Relaxed structures from a DFT study of B on C's site at the single Shockley stacking fault (3,1) on (0001) in SiC (P63mc); 4H polytype

They can include metastable forms, forms that only their symmetry keeps from distorting, and reference structures, such as a clean host or a free molecule. Many lattices were held, and may come from another functional. Learned potentials proposed many of the starting structures, and made any amorphous part.

A periodic cell with the fault and a point defect at one site (1 B, 143 C and 144 Si atoms, charge -1), relaxed in r2SCAN:
288
Lattice="9.2277 -5.3276 0 0 10.6552 0 -1.538 -0.8879 30.2142" pbc="T T T"
Si 4.614 -2.664 0
Si 7.69 -2.664 0
Si 0 0 0.001
Si 3.076 0 0
Si 6.152 0 -0.001
Si 1.538 2.664 0
Si 4.614 2.664 0
Si 7.69 2.664 0
Si 0 5.328 0
Si 3.076 5.327 -0.001
Si 6.152 5.327 0
Si 1.538 7.991 0
C 4.614 -2.664 1.889
C 7.69 -2.664 1.89
C 0 0 1.89
C 3.076 0 1.89
C 6.152 0 1.888
C 1.538 2.664 1.89
C 4.613 2.663 1.889
C 7.689 2.663 1.89
C 0 5.327 1.89
C 3.076 5.327 1.888
C 6.151 5.327 1.89
C 1.538 7.991 1.89
Si 7.689 -4.44 2.518
Si 3.076 -1.777 2.518
Si 6.151 -1.776 2.517
Si 1.538 0.888 2.518
Si 4.614 0.887 2.517
Si 7.689 0.887 2.517
Si -0.001 3.552 2.518
Si 3.076 3.552 2.517
Si 6.151 3.551 2.518
Si 1.538 6.215 2.517
Si 4.613 6.215 2.517
Si 0 8.879 2.518
C 7.688 -4.44 4.398
C 3.075 -1.777 4.399
C 6.15 -1.776 4.398
C 1.538 0.888 4.398
C 4.614 0.887 4.398
C 7.688 0.886 4.398
C -0.001 3.551 4.399
C 3.075 3.552 4.398
C 6.15 3.55 4.398
C 1.538 6.214 4.398
C 4.611 6.214 4.398
C -0.001 8.878 4.398
Si 6.148 -3.551 5.033
Si 1.537 -0.889 5.035
Si 4.612 -0.888 5.037
Si 7.688 -0.89 5.037
Si -0.002 1.775 5.035
Si 3.078 1.777 5.033
Si 6.151 1.775 5.037
Si 1.537 4.438 5.037
Si 4.613 4.439 5.037
Si 7.687 4.438 5.035
Si -0.001 7.1 5.033
Si 3.074 7.103 5.037
C 6.144 -3.549 6.915
C 1.537 -0.889 6.919
C 4.611 -0.887 6.925
C 7.688 -0.891 6.925
C -0.001 1.775 6.919
C 3.08 1.778 6.915
C 6.152 1.775 6.925
C 1.537 4.437 6.925
C 4.614 4.44 6.925
C 7.688 4.439 6.919
C -0.002 7.096 6.915
C 3.073 7.103 6.925
Si 7.682 -4.437 7.547
Si 1.543 0.891 7.547
Si -0.001 8.872 7.547
Si 3.071 -1.775 7.557
Si 6.148 -1.777 7.555
Si 4.613 0.889 7.555
Si 7.69 0.886 7.555
Si -0.001 3.547 7.557
Si 3.077 3.55 7.555
Si 6.154 3.553 7.557
Si 1.535 6.213 7.555
Si 4.612 6.217 7.555
C 7.677 -4.433 9.409
C 3.072 -1.774 9.44
C 6.148 -1.775 9.437
C 1.55 0.895 9.408
C 4.615 0.89 9.437
C 7.69 0.884 9.437
C -0.001 3.548 9.44
C 3.078 3.552 9.437
C 6.155 3.553 9.44
C 1.537 6.212 9.437
C 4.611 6.217 9.437
C -0.001 8.864 9.409
Si 4.61 -2.662 10.074
Si 7.686 -2.671 10.076
Si 0 0 10.051
Si 3.07 0.006 10.075
Si 6.151 0 10.074
Si 1.541 2.656 10.075
Si 4.617 2.666 10.074
Si 7.697 2.664 10.076
Si -0.001 5.324 10.074
Si 3.076 5.327 10.074
Si 6.156 5.334 10.075
Si 1.53 7.991 10.075
C 4.609 -2.661 11.967
C 7.669 -2.642 11.967
B -0.001 0 11.97
C 3.104 0.006 11.967
C 6.151 0 11.967
C 7.681 2.635 11.967
C 1.557 2.686 11.967
C 4.618 2.666 11.967
C 0 5.322 11.967
C 3.076 5.327 11.967
C 6.122 5.334 11.967
C 1.547 7.963 11.967
Si 7.673 -4.43 12.601
Si 3.067 -1.771 12.581
Si 6.144 -1.77 12.586
Si 1.554 0.897 12.6
Si 4.622 0.891 12.586
Si 7.688 0.879 12.586
Si 0 3.542 12.582
Si 3.082 3.557 12.586
Si 6.16 3.557 12.581
Si 1.54 6.206 12.586
Si 4.605 6.218 12.586
Si 0 8.86 12.6
C 7.672 -4.429 14.509
C 3.073 -1.774 14.479
C 6.147 -1.774 14.483
C 1.556 0.899 14.508
C 4.618 0.892 14.483
C 7.691 0.883 14.483
C 0 3.548 14.479
C 3.081 3.554 14.483
C 6.155 3.554 14.479
C 1.537 6.21 14.483
C 4.61 6.219 14.483
C 0 8.859 14.508
Si 6.147 -3.548 15.111
Si 1.533 -0.885 15.1
Si 4.611 -0.885 15.1
Si 7.69 -0.892 15.1
Si 0 1.77 15.1
Si 3.081 1.779 15.111
Si 6.156 1.777 15.1
Si 1.539 4.436 15.1
Si 4.617 4.442 15.1
Si 7.695 4.443 15.1
Si 0 7.098 15.111
Si 3.072 7.105 15.1
C 6.145 -3.547 17.006
C 1.539 -0.888 17
C 4.613 -0.886 16.997
C 7.69 -0.89 16.997
C 0 1.777 17
C 3.084 1.78 17.006
C 6.154 1.777 16.997
C 1.539 4.438 16.997
C 4.616 4.441 16.997
C 7.689 4.44 17.001
C 0 7.096 17.006
C 3.074 7.105 16.997
Si 4.61 -2.661 17.624
Si 7.689 -2.665 17.622
Si 0 0 17.621
Si 3.076 0.002 17.622
Si 6.152 0 17.619
Si 1.539 2.663 17.622
Si 4.618 2.666 17.624
Si 7.692 2.664 17.622
Si 0 5.324 17.624
Si 3.076 5.328 17.619
Si 6.153 5.33 17.622
Si 1.536 7.991 17.622
C 4.611 -2.662 19.522
C 7.689 -2.664 19.521
C 0 0 19.521
C 3.076 0.001 19.521
C 6.152 0 19.519
C 1.539 2.664 19.521
C 4.616 2.665 19.522
C 7.69 2.663 19.521
C 0 5.325 19.522
C 3.076 5.328 19.519
C 6.151 5.328 19.521
C 1.537 7.991 19.521
Si 6.151 -3.551 20.143
Si 1.538 -0.888 20.143
Si 4.613 -0.887 20.144
Si 7.689 -0.889 20.144
Si 0 1.776 20.143
Si 3.077 1.776 20.143
Si 6.153 1.776 20.144
Si 1.538 4.439 20.144
Si 4.614 4.44 20.144
Si 7.69 4.44 20.143
Si 0 7.102 20.143
Si 3.075 7.103 20.144
C 6.151 -3.552 22.04
C 1.537 -0.888 22.04
C 4.613 -0.888 22.04
C 7.689 -0.889 22.041
C -0.001 1.775 22.04
C 3.075 1.776 22.04
C 6.151 1.775 22.041
C 1.538 4.439 22.041
C 4.613 4.44 22.041
C 7.689 4.439 22.04
C -0.001 7.103 22.04
C 3.075 7.103 22.041
Si 4.613 -2.664 22.66
Si 7.689 -2.665 22.66
Si -0.001 0 22.66
Si 3.075 0 22.66
Si 6.151 -0.001 22.661
Si 1.537 2.663 22.66
Si 4.613 2.663 22.66
Si 7.689 2.663 22.66
Si -0.001 5.327 22.66
Si 3.075 5.327 22.661
Si 6.151 5.327 22.66
Si 1.537 7.991 22.66
C 4.613 -2.664 24.55
C 7.689 -2.664 24.549
C -0.001 -0.001 24.55
C 3.075 -0.001 24.549
C 6.151 -0.001 24.55
C 1.537 2.663 24.549
C 4.613 2.663 24.549
C 7.689 2.663 24.549
C -0.001 5.327 24.55
C 3.075 5.327 24.55
C 6.151 5.327 24.549
C 1.537 7.991 24.549
Si 7.689 -4.44 25.179
Si 3.075 -1.776 25.178
Si 6.151 -1.776 25.179
Si 1.537 0.887 25.178
Si 4.613 0.887 25.178
Si 7.689 0.887 25.179
Si -0.001 3.551 25.179
Si 3.075 3.551 25.179
Si 6.151 3.551 25.178
Si 1.537 6.215 25.179
Si 4.613 6.215 25.178
Si -0.001 8.879 25.179
C 7.689 -4.44 27.072
C 3.075 -1.776 27.072
C 6.151 -1.776 27.072
C 1.537 0.887 27.072
C 4.613 0.887 27.072
C 7.689 0.887 27.072
C -0.001 3.551 27.072
C 3.075 3.551 27.072
C 6.151 3.551 27.072
C 1.537 6.215 27.072
C 4.613 6.215 27.072
C -0.001 8.879 27.072
Si 4.613 -2.664 27.696
Si 7.689 -2.664 27.696
Si -0.001 0 27.696
Si 3.075 0 27.696
Si 6.151 0 27.696
Si 1.537 2.663 27.696
Si 4.613 2.663 27.696
Si 7.689 2.663 27.696
Si -0.001 5.327 27.696
Si 3.076 5.327 27.696
Si 6.151 5.327 27.696
Si 1.537 7.991 27.696
C 4.614 -2.664 29.581
C 7.69 -2.664 29.581
C 0 0 29.581
C 3.076 0 29.581
C 6.152 0 29.581
C 1.538 2.664 29.581
C 4.614 2.664 29.581
C 7.69 2.664 29.581
C 0 5.328 29.581
C 3.076 5.328 29.581
C 6.152 5.328 29.582
C 1.538 7.991 29.581

A periodic cell with the fault and a point defect at one site (1 B, 143 C and 144 Si atoms, charge -1), relaxed in r2SCAN:
288
Lattice="9.2277 -5.3276 0 0 10.6552 0 -1.538 -0.8879 30.2142" pbc="T T T"
Si 7.697 -2.666 -0.003
Si 3.096 -0.01 0.006
Si 6.162 0 -0.003
Si 9.225 0.009 -0.003
Si 1.54 2.686 0.006
Si 4.61 2.662 -0.002
Si 7.687 2.657 -0.003
Si 3.082 5.337 -0.003
Si 6.145 5.328 -0.003
Si 9.21 5.317 0.006
Si 1.54 7.999 -0.003
Si 4.62 7.985 -0.003
C 4.619 -2.666 1.898
C 7.695 -2.665 1.899
C -0.016 -0.01 1.92
C 3.096 -0.009 1.92
C 6.158 -0.001 1.898
C 1.54 2.686 1.92
C 4.612 2.663 1.9
C 7.688 2.662 1.898
C 0.001 5.334 1.898
C 3.078 5.334 1.898
C 6.149 5.327 1.899
C 1.54 7.997 1.899
Si 7.69 -4.443 2.52
Si 3.082 -1.774 2.52
Si 6.157 -1.777 2.514
Si 1.54 0.889 2.493
Si 4.617 0.884 2.52
Si 7.691 0.889 2.517
Si 0.005 3.557 2.52
Si 3.075 3.557 2.52
Si 6.15 3.551 2.514
Si 1.54 6.221 2.514
Si 4.615 6.217 2.517
Si -0.003 8.881 2.52
C 7.687 -4.437 4.415
C 3.078 -1.779 4.415
C 6.153 -1.775 4.41
C 1.539 0.889 4.404
C 4.619 0.89 4.415
C 7.691 0.889 4.412
C -0.002 3.555 4.415
C 3.081 3.555 4.415
C 6.153 3.553 4.41
C 1.539 6.216 4.41
C 4.615 6.216 4.412
C 0.001 8.876 4.415
Si 6.152 -3.55 5.037
Si 1.539 -0.886 5.032
Si 4.614 -0.887 5.035
Si 7.689 -0.887 5.037
Si 0.002 1.776 5.032
Si 3.075 1.776 5.032
Si 6.154 1.778 5.037
Si 1.539 4.44 5.034
Si 4.616 4.441 5.037
Si 7.691 4.441 5.035
Si 0.001 7.103 5.037
Si 3.076 7.103 5.037
C 6.15 -3.551 6.936
C 1.538 -0.888 6.933
C 4.614 -0.888 6.934
C 7.688 -0.887 6.936
C 0 1.776 6.933
C 3.076 1.776 6.933
C 6.153 1.777 6.936
C 1.538 4.44 6.934
C 4.615 4.44 6.936
C 7.69 4.44 6.934
C 0 7.102 6.936
C 3.075 7.102 6.935
Si 7.69 -4.439 7.551
Si 3.075 -1.776 7.551
Si 6.151 -1.775 7.553
Si 1.538 0.888 7.55
Si 4.614 0.888 7.551
Si 7.69 0.888 7.553
Si 0 3.552 7.551
Si 3.076 3.551 7.551
Si 6.152 3.552 7.553
Si 1.538 6.215 7.553
Si 4.614 6.216 7.553
Si 0 8.879 7.551
C 7.689 -4.44 9.443
C 3.075 -1.776 9.443
C 6.151 -1.776 9.444
C 1.538 0.888 9.443
C 4.614 0.888 9.443
C 7.689 0.888 9.444
C 0 3.552 9.443
C 3.076 3.552 9.443
C 6.152 3.552 9.444
C 1.538 6.215 9.444
C 4.614 6.216 9.444
C 0 8.879 9.443
Si 4.613 -2.664 10.071
Si 7.69 -2.664 10.07
Si 0 0 10.07
Si 3.076 0 10.07
Si 6.151 0 10.071
Si 1.538 2.664 10.07
Si 4.614 2.664 10.07
Si 7.69 2.664 10.071
Si 0 5.327 10.071
Si 3.076 5.327 10.071
Si 6.152 5.328 10.071
Si 1.538 7.991 10.07
C 4.613 -2.664 11.966
C 7.689 -2.664 11.966
C 0 0 11.966
C 3.075 0 11.966
C 6.151 0 11.966
C 1.537 2.664 11.966
C 4.614 2.664 11.966
C 7.689 2.664 11.966
C 0 5.327 11.966
C 3.076 5.327 11.966
C 6.151 5.328 11.966
C 1.538 7.991 11.966
Si 7.689 -4.44 12.588
Si 3.075 -1.776 12.588
Si 6.151 -1.776 12.588
Si 1.538 0.888 12.588
Si 4.613 0.888 12.588
Si 7.689 0.888 12.588
Si 0 3.552 12.588
Si 3.076 3.552 12.588
Si 6.151 3.552 12.588
Si 1.538 6.216 12.588
Si 4.614 6.216 12.588
Si 0 8.879 12.588
C 7.69 -4.439 14.476
C 3.076 -1.776 14.476
C 6.152 -1.776 14.476
C 1.538 0.888 14.476
C 4.614 0.888 14.476
C 7.69 0.888 14.476
C 0 3.552 14.476
C 3.076 3.552 14.476
C 6.152 3.552 14.476
C 1.538 6.216 14.476
C 4.614 6.216 14.476
C 0 8.88 14.476
Si 6.152 -3.552 15.102
Si 1.538 -0.888 15.102
Si 4.614 -0.888 15.102
Si 7.69 -0.888 15.102
Si 0 1.776 15.102
Si 3.076 1.776 15.102
Si 6.152 1.776 15.102
Si 1.538 4.44 15.102
Si 4.614 4.44 15.102
Si 7.69 4.44 15.102
Si 0 7.104 15.102
Si 3.076 7.104 15.102
C 6.152 -3.552 16.988
C 1.538 -0.888 16.988
C 4.614 -0.888 16.988
C 7.69 -0.888 16.988
C 0 1.776 16.988
C 3.076 1.776 16.988
C 6.152 1.776 16.988
C 1.538 4.44 16.988
C 4.614 4.44 16.988
C 7.69 4.44 16.988
C 0 7.104 16.988
C 3.076 7.104 16.988
Si 4.614 -2.664 17.62
Si 7.69 -2.663 17.621
Si 0 0 17.621
Si 3.076 0 17.621
Si 6.152 0 17.62
Si 1.538 2.664 17.62
Si 4.614 2.664 17.62
Si 7.69 2.664 17.621
Si 0 5.328 17.62
Si 3.076 5.328 17.62
Si 6.152 5.328 17.62
Si 1.538 7.992 17.621
C 4.614 -2.664 19.509
C 7.69 -2.663 19.51
C 0 0 19.509
C 3.076 0 19.509
C 6.152 0 19.508
C 1.538 2.664 19.509
C 4.614 2.664 19.509
C 7.69 2.664 19.509
C 0 5.328 19.509
C 3.076 5.328 19.509
C 6.152 5.328 19.509
C 1.538 7.992 19.509
Si 6.152 -3.551 20.144
Si 1.538 -0.888 20.144
Si 4.614 -0.888 20.143
Si 7.69 -0.887 20.143
Si 0 1.776 20.143
Si 3.076 1.776 20.144
Si 6.151 1.776 20.143
Si 1.538 4.441 20.143
Si 4.613 4.44 20.143
Si 7.69 4.44 20.143
Si 0 7.104 20.144
Si 3.077 7.104 20.143
C 6.152 -3.552 22.031
C 1.538 -0.888 22.03
C 4.615 -0.889 22.03
C 7.69 -0.886 22.03
C 0 1.777 22.03
C 3.076 1.776 22.031
C 6.15 1.775 22.03
C 1.538 4.441 22.03
C 4.613 4.439 22.03
C 7.689 4.44 22.03
C 0 7.104 22.031
C 3.077 7.103 22.03
Si 4.614 -2.664 22.663
Si 7.69 -2.662 22.66
Si 0 0 22.662
Si 3.077 -0.001 22.66
Si 6.152 0 22.662
Si 1.538 2.666 22.66
Si 4.613 2.664 22.663
Si 7.688 2.664 22.66
Si 0 5.328 22.663
Si 3.076 5.328 22.662
Si 6.151 5.327 22.66
Si 1.54 7.991 22.66
C 4.614 -2.664 24.544
C 7.69 -2.66 24.538
C 0 0 24.539
C 3.079 -0.001 24.538
C 6.152 0 24.543
C 1.538 2.668 24.538
C 4.614 2.664 24.544
C 7.687 2.662 24.538
C 0 5.328 24.544
C 3.076 5.328 24.543
C 6.149 5.326 24.538
C 1.541 7.99 24.538
Si 7.685 -4.436 25.174
Si 3.075 -1.775 25.182
Si 6.153 -1.775 25.182
Si 1.543 0.891 25.174
Si 4.614 0.888 25.182
Si 7.69 0.889 25.182
Si 0 3.551 25.181
Si 3.076 3.552 25.182
Si 6.153 3.553 25.182
Si 1.539 6.216 25.182
Si 4.614 6.216 25.182
Si 0 8.874 25.174
C 7.678 -4.432 27.045
C 1.551 0.896 27.045
C 0.001 8.866 27.045
C 3.076 -1.775 27.071
C 6.151 -1.774 27.07
C 4.617 0.889 27.07
C 7.69 0.887 27.07
C 0.001 3.551 27.071
C 3.078 3.554 27.07
C 6.154 3.553 27.072
C 1.539 6.214 27.07
C 4.613 6.216 27.07
Si 4.614 -2.663 27.7
Si 7.69 -2.668 27.702
Si 0.001 0.001 27.682
Si 3.073 0.004 27.702
Si 6.153 0.001 27.7
Si 1.54 2.659 27.702
Si 4.616 2.665 27.7
Si 7.696 2.666 27.702
Si 0.001 5.327 27.7
Si 3.077 5.328 27.7
Si 6.157 5.331 27.702
Si 1.534 7.994 27.702
C 4.618 -2.664 29.587
C 7.679 -2.636 29.587
B 0.001 0.001 29.589
C 3.108 -0.002 29.587
C 6.154 0.001 29.585
C 7.674 2.64 29.588
C 1.552 2.692 29.587
C 4.613 2.663 29.587
C 0.002 5.331 29.587
C 3.078 5.329 29.585
C 6.123 5.326 29.587
C 1.557 7.968 29.587

A periodic cell with the fault and a point defect at one site (1 B, 143 C and 144 Si atoms, charge -1), relaxed in r2SCAN:
288
Lattice="9.2277 -5.3276 0 0 10.6552 0 -1.538 -0.8879 30.2142" pbc="T T T"
Si 4.612 -2.661 0.004
Si 7.687 -2.67 0.005
Si 3.073 0.007 0.005
Si 6.153 0.001 0.004
Si 1.543 2.658 0.005
Si 4.619 2.667 0.004
Si 7.699 2.665 0.005
Si 0.001 5.324 0.004
Si 3.077 5.328 0.004
Si 6.157 5.335 0.005
Si 1.531 7.993 0.005
C 4.61 -2.661 1.897
C 7.671 -2.641 1.897
B 0.001 0.001 1.899
C 3.106 0.007 1.897
C 6.153 0 1.897
C 7.682 2.636 1.896
C 1.559 2.687 1.897
C 4.619 2.667 1.897
C 0.001 5.323 1.896
C 3.077 5.328 1.897
C 6.124 5.334 1.896
C 1.548 7.964 1.897
Si 7.675 -4.43 2.529
Si 3.068 -1.77 2.511
Si 6.146 -1.77 2.516
Si 1.555 0.898 2.529
Si 4.623 0.891 2.516
Si 7.688 0.88 2.516
Si 0.001 3.543 2.511
Si 3.084 3.558 2.516
Si 6.161 3.557 2.511
Si 1.541 6.207 2.516
Si 4.606 6.219 2.516
Si 0.001 8.861 2.529
C 7.672 -4.429 4.436
C 3.073 -1.774 4.408
C 6.147 -1.774 4.411
C 1.556 0.899 4.436
C 4.618 0.892 4.411
C 7.691 0.883 4.411
C 0 3.549 4.408
C 3.081 3.554 4.411
C 6.155 3.554 4.408
C 1.537 6.211 4.411
C 4.61 6.219 4.411
C 0 8.859 4.436
Si 6.147 -3.548 5.045
Si 1.533 -0.885 5.033
Si 4.611 -0.885 5.033
Si 7.689 -0.892 5.033
Si 0 1.771 5.033
Si 3.081 1.779 5.045
Si 6.156 1.777 5.033
Si 1.539 4.436 5.033
Si 4.617 4.443 5.033
Si 7.695 4.443 5.033
Si 0 7.098 5.045
Si 3.072 7.105 5.033
C 6.144 -3.548 6.944
C 1.538 -0.888 6.938
C 4.612 -0.886 6.935
C 7.688 -0.89 6.935
C -0.001 1.776 6.937
C 3.082 1.78 6.944
C 6.154 1.776 6.935
C 1.538 4.437 6.935
C 4.615 4.442 6.935
C 7.689 4.44 6.938
C -0.001 7.095 6.944
C 3.073 7.104 6.935
Si 7.688 -4.439 7.551
Si 3.073 -1.775 7.552
Si 6.148 -1.775 7.554
Si 1.539 0.889 7.551
Si 4.616 0.89 7.554
Si 7.689 0.885 7.554
Si -0.001 3.55 7.552
Si 3.078 3.553 7.554
Si 6.153 3.553 7.551
Si 1.537 6.213 7.554
Si 4.611 6.217 7.554
Si -0.001 8.878 7.551
C 7.689 -4.439 9.446
C 3.076 -1.776 9.446
C 6.151 -1.774 9.447
C 1.538 0.888 9.446
C 4.614 0.887 9.447
C 7.688 0.887 9.447
C -0.001 3.552 9.446
C 3.076 3.553 9.447
C 6.151 3.552 9.446
C 1.538 6.214 9.447
C 4.612 6.215 9.447
C -0.001 8.879 9.446
Si 4.613 -2.664 10.071
Si 7.689 -2.664 10.071
Si -0.001 0 10.07
Si 3.075 0 10.071
Si 6.151 0 10.073
Si 1.537 2.664 10.07
Si 4.613 2.664 10.071
Si 7.689 2.664 10.07
Si -0.001 5.328 10.071
Si 3.075 5.328 10.073
Si 6.151 5.328 10.071
Si 1.537 7.991 10.071
C 4.614 -2.664 11.969
C 7.689 -2.663 11.968
C 0 0 11.968
C 3.076 0 11.968
C 6.151 0 11.97
C 1.537 2.664 11.968
C 4.613 2.664 11.969
C 7.689 2.664 11.968
C 0 5.328 11.969
C 3.076 5.328 11.97
C 6.151 5.328 11.969
C 1.538 7.992 11.968
Si 7.689 -4.439 12.588
Si 3.076 -1.776 12.588
Si 6.151 -1.776 12.589
Si 1.538 0.888 12.588
Si 4.613 0.888 12.589
Si 7.689 0.888 12.589
Si 0 3.552 12.588
Si 3.075 3.552 12.589
Si 6.151 3.552 12.588
Si 1.538 6.216 12.589
Si 4.614 6.216 12.589
Si 0 8.88 12.588
C 7.69 -4.439 14.478
C 3.076 -1.776 14.479
C 6.152 -1.775 14.479
C 1.538 0.889 14.478
C 4.614 0.889 14.479
C 7.69 0.889 14.479
C 0 3.553 14.479
C 3.076 3.552 14.479
C 6.152 3.552 14.478
C 1.538 6.216 14.479
C 4.614 6.216 14.479
C 0 8.88 14.479
Si 6.152 -3.551 15.102
Si 1.538 -0.887 15.102
Si 4.614 -0.887 15.102
Si 7.69 -0.887 15.102
Si 0 1.777 15.102
Si 3.076 1.776 15.102
Si 6.152 1.777 15.102
Si 1.538 4.44 15.102
Si 4.614 4.44 15.102
Si 7.69 4.44 15.102
Si 0 7.104 15.102
Si 3.076 7.104 15.102
C 6.153 -3.551 16.99
C 1.538 -0.887 16.99
C 4.614 -0.887 16.99
C 7.69 -0.887 16.99
C 0 1.777 16.99
C 3.076 1.776 16.99
C 6.152 1.777 16.99
C 1.538 4.441 16.99
C 4.615 4.44 16.99
C 7.69 4.441 16.99
C 0 7.105 16.99
C 3.077 7.104 16.99
Si 4.615 -2.663 17.621
Si 7.69 -2.663 17.621
Si 0.001 0.001 17.621
Si 3.076 0.001 17.621
Si 6.152 0.001 17.62
Si 1.538 2.665 17.62
Si 4.614 2.664 17.62
Si 7.69 2.665 17.621
Si 0 5.329 17.62
Si 3.077 5.328 17.621
Si 6.152 5.328 17.621
Si 1.539 7.992 17.621
C 4.614 -2.664 19.511
C 7.69 -2.663 19.511
C 0 0.001 19.511
C 3.076 0 19.511
C 6.152 0.001 19.511
C 1.538 2.664 19.511
C 4.614 2.664 19.511
C 7.69 2.664 19.512
C 0 5.328 19.511
C 3.076 5.328 19.511
C 6.152 5.328 19.511
C 1.538 7.992 19.511
Si 6.152 -3.551 20.143
Si 1.538 -0.888 20.143
Si 4.614 -0.888 20.142
Si 7.69 -0.887 20.143
Si 0 1.777 20.143
Si 3.076 1.776 20.143
Si 6.152 1.776 20.143
Si 1.538 4.44 20.142
Si 4.614 4.44 20.143
Si 7.69 4.44 20.143
Si 0 7.104 20.143
Si 3.076 7.104 20.143
C 6.152 -3.551 22.032
C 1.538 -0.888 22.032
C 4.614 -0.888 22.03
C 7.69 -0.887 22.032
C 0 1.777 22.032
C 3.076 1.776 22.032
C 6.152 1.776 22.032
C 1.538 4.44 22.03
C 4.614 4.44 22.032
C 7.69 4.44 22.032
C 0 7.104 22.032
C 3.076 7.104 22.032
Si 4.614 -2.663 22.661
Si 7.69 -2.663 22.661
Si 0 0.001 22.661
Si 3.077 0 22.66
Si 6.151 0 22.66
Si 1.538 2.665 22.661
Si 4.614 2.664 22.661
Si 7.69 2.664 22.661
Si 0.001 5.327 22.66
Si 3.075 5.328 22.66
Si 6.152 5.328 22.661
Si 1.539 7.991 22.661
C 4.614 -2.662 24.542
C 7.69 -2.663 24.542
C 0.001 0.001 24.541
C 3.078 0 24.541
C 6.151 -0.001 24.541
C 1.539 2.665 24.541
C 4.614 2.664 24.542
C 7.69 2.663 24.541
C 0.001 5.326 24.541
C 3.074 5.328 24.541
C 6.151 5.328 24.541
C 1.539 7.991 24.542
Si 7.69 -4.439 25.178
Si 3.076 -1.775 25.181
Si 6.152 -1.776 25.181
Si 1.541 0.89 25.176
Si 4.615 0.888 25.18
Si 7.69 0.885 25.176
Si 0.001 3.551 25.181
Si 3.077 3.553 25.181
Si 6.152 3.552 25.178
Si 1.537 6.216 25.181
Si 4.611 6.217 25.177
Si 0.001 8.879 25.178
C 7.691 -4.439 27.063
C 3.075 -1.774 27.069
C 6.152 -1.777 27.069
C 1.545 0.892 27.059
C 4.617 0.889 27.069
C 7.691 0.882 27.059
C 0.001 3.55 27.069
C 3.078 3.554 27.069
C 6.152 3.552 27.063
C 1.537 6.216 27.069
C 4.609 6.219 27.059
C 0.001 8.88 27.063
Si 4.612 -2.664 27.699
Si 7.691 -2.667 27.701
Si 0.007 0.004 27.69
Si 3.077 0.003 27.699
Si 6.154 -0.001 27.699
Si 1.541 2.664 27.699
Si 4.618 2.666 27.701
Si 7.691 2.657 27.69
Si -0.001 5.327 27.699
Si 3.076 5.33 27.699
Si 6.147 5.332 27.69
Si 1.535 7.994 27.701
C 4.612 -2.662 29.581
C 7.691 -2.667 29.584
C 0.014 0.008 29.552
C 3.08 0.003 29.581
C 6.154 -0.003 29.581
C 7.691 2.65 29.552
C 1.543 2.666 29.581
C 4.619 2.666 29.584
C 0.001 5.325 29.581
C 3.075 5.331 29.581
C 6.14 5.336 29.552
C 1.536 7.994 29.584
Si -1.537 -0.887 30.194
